Relaxed surfaces of NiV2O6 (P-1)

Miller indices refer to the conventional cell with roughly a = 4.8 Å, b = 7.1 Å, c = 8.8 Å, alpha = 102.2°, beta = 90.2°, gamma = 94.1°. A slab's termination, or an adsorbate's site, needn't be the most stable one. Unless it was free, the lattice is the bulk crystal's, which may come from another functional.

A (001) slab (6 Ni, 36 O and 12 V atoms, net moment 8 μB), relaxed in r2SCAN+U:
54
Lattice="7.1429 0 0 0.7343 9.5581 0 0 0 23.1543" pbc="T T F"
O 5.462 2.071 6.989
O 5.988 6.694 7.143
Ni 6.496 0.669 7.54
O 3.542 6.667 8.014
O 3.2 1.327 8.078
V 5.297 7.445 8.341
V 4.929 2.879 8.407
O 6.267 8.93 8.458
O 6.08 4.019 8.555
O 0.708 0.576 8.837
O 3.489 3.937 8.834
O 1.236 5.566 8.937
V 2.851 5.582 9.114
V 2.421 0.598 9.283
O 3.878 8.636 9.558
O 5.195 1.885 9.9
O 5.635 6.592 9.865
Ni 6.819 4.944 10.086
Ni 6.402 0.07 10.171
O 0.673 3.26 10.533
O 1.085 8 10.675
O 2.732 1.571 10.801
O 3.111 6.264 10.783
V 4.422 2.619 11.446
O 5.382 4.033 11.443
V 4.739 7.505 11.356
O 5.806 8.833 11.443
O 0.265 0.92 11.728
V 1.227 2.331 11.718
O 0.577 5.677 11.723
V 1.645 7.003 11.815
O 2.914 3.38 12.359
O 3.275 8.255 12.385
O 5.3 6.513 12.498
O 4.971 1.69 12.635
Ni 6.393 4.884 13
Ni 5.972 0.008 13.082
O 0.454 3.067 13.266
O 0.747 7.92 13.303
O 2.507 5.881 13.587
V 3.228 4.364 13.871
V 3.529 8.927 14.058
O 5.144 8.94 14.237
O 2.163 1.014 14.34
O 4.941 4.391 14.328
O 6.713 0.933 14.611
O 7.273 5.582 14.718
V 0.719 2.074 14.757
V 1.079 7.079 14.834
O 2.447 3.642 15.079
O 2.833 7.841 15.159
Ni 6.289 4.296 15.63
O 7.511 7.836 16.015
O 7.329 2.888 16.17

A (001) slab with H added as an adsorbate (1 H, 6 Ni, 36 O and 12 V atoms, net moment 11 μB), relaxed in r2SCAN+U with the first 17 atoms held:
55
Lattice="7.1429 0 0 0.7343 9.5581 0 0 0 23.1543" pbc="T T F"
O 5.485 2.043 5.76
O 5.981 6.674 5.887
Ni 6.549 0.596 6.206
O 3.197 1.316 6.829
O 3.531 6.67 6.756
V 5.291 7.432 7.085
V 4.945 2.871 7.153
O 6.251 8.917 7.184
O 6.095 4.013 7.304
O 0.709 0.581 7.584
O 3.501 3.936 7.572
O 1.238 5.556 7.682
V 2.853 5.576 7.857
V 2.421 0.595 8.04
O 3.875 8.631 8.315
O 5.198 1.877 8.643
O 5.626 6.583 8.609
Ni 6.814 4.956 8.834
Ni 6.397 0.063 8.895
O 0.674 3.271 9.275
O 1.101 7.999 9.403
O 2.733 1.578 9.549
O 3.119 6.248 9.528
V 4.737 7.513 10.128
V 4.422 2.623 10.183
O 5.383 4.034 10.189
O 5.809 8.839 10.188
O 0.268 0.93 10.468
V 1.231 2.343 10.457
O 0.574 5.691 10.475
V 1.672 7.001 10.538
O 2.91 3.377 11.093
O 3.28 8.22 11.146
O 5.319 6.522 11.264
O 4.962 1.693 11.376
Ni 5.996 0.034 11.792
Ni 6.402 4.892 11.756
O 0.453 3.094 12.005
O 0.775 7.948 12.039
O 2.512 5.861 12.295
V 3.219 4.36 12.602
V 3.421 8.922 12.864
O 5.243 8.942 13.047
O 2.146 1.025 13.143
O 4.936 4.387 13.068
O 6.716 0.97 13.335
V 0.709 2.129 13.51
O 7.287 5.607 13.505
V 1.007 7.144 13.591
O 2.425 3.634 13.811
H 5.668 8.76 13.904
O 2.733 7.776 13.972
Ni 6.224 4.366 14.445
O 7.295 7.954 14.667
O 7.285 2.928 14.911

A (001) slab with H added as an adsorbate (1 H, 6 Ni, 36 O and 12 V atoms, net moment 13 μB), relaxed in r2SCAN+U with the first 17 atoms held:
55
Lattice="7.1429 0 0 0.7343 9.5581 0 0 0 23.1543" pbc="T T F"
O 5.485 2.043 5.76
O 5.981 6.674 5.887
Ni 6.549 0.596 6.206
O 3.197 1.316 6.829
O 3.531 6.67 6.756
V 5.291 7.432 7.085
V 4.945 2.871 7.153
O 6.251 8.917 7.184
O 6.095 4.013 7.304
O 0.709 0.581 7.584
O 3.501 3.936 7.572
O 1.238 5.556 7.682
V 2.853 5.576 7.857
V 2.421 0.595 8.04
O 3.875 8.631 8.315
O 5.198 1.877 8.643
O 5.626 6.583 8.609
Ni 6.816 4.942 8.831
Ni 6.397 0.075 8.9
O 0.646 3.255 9.306
O 1.083 7.997 9.389
O 3.107 6.253 9.527
O 2.718 1.575 9.556
V 4.749 7.519 10.093
V 4.419 2.616 10.178
O 5.377 4.033 10.178
O 5.812 8.844 10.188
O 0.246 0.904 10.481
V 1.189 2.334 10.506
O 0.571 5.684 10.461
V 1.647 7.006 10.528
O 2.916 3.402 11.077
O 3.271 8.229 11.124
O 5.311 6.52 11.232
O 4.966 1.707 11.382
Ni 6.397 4.895 11.734
Ni 5.995 0.042 11.837
O 0.455 3.075 12.031
O 0.753 7.907 12.037
O 2.48 5.855 12.325
V 3.204 4.353 12.575
V 3.549 8.863 12.807
O 4.893 4.445 13.033
O 5.167 8.883 12.985
O 2.198 0.927 13.061
O 6.687 0.903 13.448
O 7.275 5.581 13.504
V 0.949 2.2 13.629
V 1.062 7.08 13.564
O 2.46 3.553 13.807
O 2.822 7.779 13.916
H 6.633 0.254 14.169
Ni 6.245 4.221 14.345
O 7.484 7.914 14.712
O 0.249 2.893 15.017

A (001) slab with H added as an adsorbate (1 H, 6 Ni, 36 O and 12 V atoms, net moment 11 μB), relaxed in r2SCAN+U with the first 17 atoms held:
55
Lattice="7.1429 0 0 0.7343 9.5581 0 0 0 23.1543" pbc="T T F"
O 5.485 2.043 5.76
O 5.981 6.674 5.887
Ni 6.549 0.596 6.206
O 3.197 1.316 6.829
O 3.531 6.67 6.756
V 5.291 7.432 7.085
V 4.945 2.871 7.153
O 6.251 8.917 7.184
O 6.095 4.013 7.304
O 0.709 0.581 7.584
O 3.501 3.936 7.572
O 1.238 5.556 7.682
V 2.853 5.576 7.857
V 2.421 0.595 8.04
O 3.875 8.631 8.315
O 5.198 1.877 8.643
O 5.626 6.583 8.609
Ni 6.823 4.944 8.833
Ni 6.392 0.067 8.894
O 0.673 3.249 9.286
O 1.075 7.993 9.383
O 3.11 6.258 9.527
O 2.739 1.576 9.554
V 4.733 7.501 10.1
V 4.425 2.617 10.19
O 5.378 4.031 10.185
O 5.812 8.823 10.177
O 0.273 0.913 10.473
V 1.235 2.321 10.466
O 0.565 5.669 10.467
V 1.62 7.018 10.548
O 2.907 3.376 11.118
O 3.285 8.261 11.119
O 5.286 6.513 11.252
O 4.988 1.686 11.369
Ni 6.376 4.894 11.751
Ni 6.727 9.536 11.809
O 0.431 3.065 12.022
O 0.798 7.903 12.012
O 2.488 5.891 12.373
V 3.21 4.359 12.625
V 3.545 8.949 12.782
O 5.165 8.962 12.976
O 2.158 1.045 13.063
O 4.922 4.363 13.07
O 6.715 0.883 13.375
V 0.706 2.07 13.486
O 7.211 5.626 13.492
V 1.13 7.02 13.569
O 2.442 3.638 13.84
O 2.873 7.896 13.904
Ni 6.232 4.321 14.436
H 7.264 8.909 14.668
O 7.308 2.887 14.89
O 7.539 7.997 14.854

A (001) slab with H added as an adsorbate (1 H, 6 Ni, 36 O and 12 V atoms, net moment 11 μB), relaxed in r2SCAN+U with the first 17 atoms held:
55
Lattice="7.1429 0 0 0.7343 9.5581 0 0 0 23.1543" pbc="T T F"
O 5.485 2.043 5.76
O 5.981 6.674 5.887
Ni 6.549 0.596 6.206
O 3.197 1.316 6.829
O 3.531 6.67 6.756
V 5.291 7.432 7.085
V 4.945 2.871 7.153
O 6.251 8.917 7.184
O 6.095 4.013 7.304
O 0.709 0.581 7.584
O 3.501 3.936 7.572
O 1.238 5.556 7.682
V 2.853 5.576 7.857
V 2.421 0.595 8.04
O 3.875 8.631 8.315
O 5.198 1.877 8.643
O 5.626 6.583 8.609
Ni 6.816 4.94 8.837
Ni 6.396 0.073 8.898
O 0.656 3.254 9.286
O 1.081 7.989 9.38
O 3.109 6.25 9.531
O 2.724 1.576 9.554
V 4.751 7.506 10.101
V 4.416 2.621 10.174
O 5.381 4.034 10.178
O 5.811 8.831 10.188
O 0.243 0.901 10.47
V 1.189 2.332 10.489
O 0.576 5.685 10.472
V 1.649 7.008 10.523
O 2.916 3.409 11.085
O 3.268 8.233 11.121
O 5.308 6.509 11.245
O 4.955 1.705 11.374
Ni 6.404 4.872 11.749
Ni 5.98 0.049 11.826
O 0.441 3.081 11.987
O 0.761 7.921 12.033
O 2.507 5.849 12.352
V 3.216 4.339 12.594
V 3.521 8.907 12.794
O 2.14 0.965 13.048
O 5.138 8.934 12.977
O 4.916 4.385 13.063
O 6.662 0.908 13.431
O 7.275 5.61 13.498
V 0.87 2.236 13.601
V 1.067 7.108 13.563
O 2.42 3.553 13.8
O 2.82 7.817 13.912
H 6.606 0.265 14.155
Ni 6.204 4.376 14.446
O 7.476 7.94 14.704
O 7.272 2.96 14.961

A (001) slab (6 Ni, 36 O and 12 V atoms, net moment 12 μB), relaxed in r2SCAN+U with the first 17 atoms held:
54
Lattice="7.1429 0 0 0.7343 9.5581 0 0 0 23.1543" pbc="T T F"
O 5.485 2.043 5.76
O 5.981 6.674 5.887
Ni 6.549 0.596 6.206
O 3.197 1.316 6.829
O 3.531 6.67 6.756
V 5.291 7.432 7.085
V 4.945 2.871 7.153
O 6.251 8.917 7.184
O 6.095 4.013 7.304
O 0.709 0.581 7.584
O 3.501 3.936 7.572
O 1.238 5.556 7.682
V 2.853 5.576 7.857
V 2.421 0.595 8.04
O 3.875 8.631 8.315
O 5.198 1.877 8.643
O 5.626 6.583 8.609
Ni 6.817 4.945 8.835
Ni 6.396 0.069 8.897
O 0.676 3.262 9.283
O 1.087 7.997 9.406
O 3.109 6.255 9.53
O 2.736 1.575 9.55
V 4.739 7.507 10.103
V 4.421 2.623 10.186
O 5.384 4.034 10.184
O 5.813 8.828 10.182
O 0.267 0.92 10.469
V 1.229 2.331 10.467
O 0.57 5.684 10.472
V 1.645 7.004 10.55
O 2.914 3.377 11.104
O 3.275 8.256 11.124
O 5.297 6.514 11.247
O 4.976 1.693 11.37
Ni 5.976 0.009 11.818
Ni 6.395 4.884 11.756
O 0.45 3.075 12.01
O 0.759 7.93 12.044
O 2.508 5.88 12.336
V 3.226 4.359 12.615
V 3.531 8.935 12.797
O 5.146 8.957 12.972
O 2.147 1.015 13.083
O 4.94 4.373 13.069
O 6.699 0.943 13.347
V 0.705 2.084 13.5
O 7.271 5.6 13.469
V 1.092 7.082 13.569
O 2.45 3.639 13.826
O 2.856 7.838 13.897
Ni 6.244 4.358 14.447
O 7.546 7.842 14.765
O 7.307 2.911 14.893
